Relaxed crystal structures

Ti3NbMn3 (P-6m2), relaxed in r2SCAN:
{"group": "P-6m2", "cell": {"a": 4.916, "c": 5.088}, "sites": [["Ti", "2g", 0, 0, 0.2549], ["Ti", "1d", "1/3", "2/3", 0.5], ["Nb", "1f", "2/3", "1/3", 0.5], ["Mn", "3j", 0.4994, 0.5006, 0]]}

Ti2Te (C2/m), relaxed in r2SCAN:
{"group": "C2/m", "cell": {"a": 14.3, "b": 3.676, "c": 9.449, "beta": 91.25}, "sites": [["Ti", "4i", 0.082, 0, 0.4198], ["Ti", "4i", 0.2106, 0, 0.1309], ["Ti", "4i", 0.262, 0, 0.6058], ["Ti", "4i", 0.4053, 0, 0.3632], ["Te", "4i", 0.1469, 0, 0.8537], ["Te", "4i", 0.4257, 0, 0.8036]]}

GdCdSn (P63/mmc), relaxed in r2SCAN:
{"group": "P6_3/mmc", "cell": {"a": 4.714, "c": 16.289}, "sites": [["Gd", "2a", 0, 0, 0], ["Gd", "2b", 0, 0, 0.25], ["Cd", "4f", "1/3", "2/3", 0.1561], ["Sn", "4f", "1/3", "2/3", 0.6077]]}

GdCdSn (P-62m), relaxed in r2SCAN:
{"group": "P-62m", "cell": {"a": 7.773, "c": 4.444}, "sites": [["Gd", "3f", 0.5983, 0, 0], ["Cd", "3g", 0.2575, 0, 0.5], ["Sn", "2d", "1/3", "2/3", 0.5], ["Sn", "1a", 0, 0, 0]]}

TbCdSn (P63/mmc), relaxed in r2SCAN:
{"group": "P6_3/mmc", "cell": {"a": 4.692, "c": 16.124}, "sites": [["Tb", "2a", 0, 0, 0], ["Tb", "2b", 0, 0, 0.25], ["Cd", "4f", "1/3", "2/3", 0.1563], ["Sn", "4f", "1/3", "2/3", 0.6072]]}
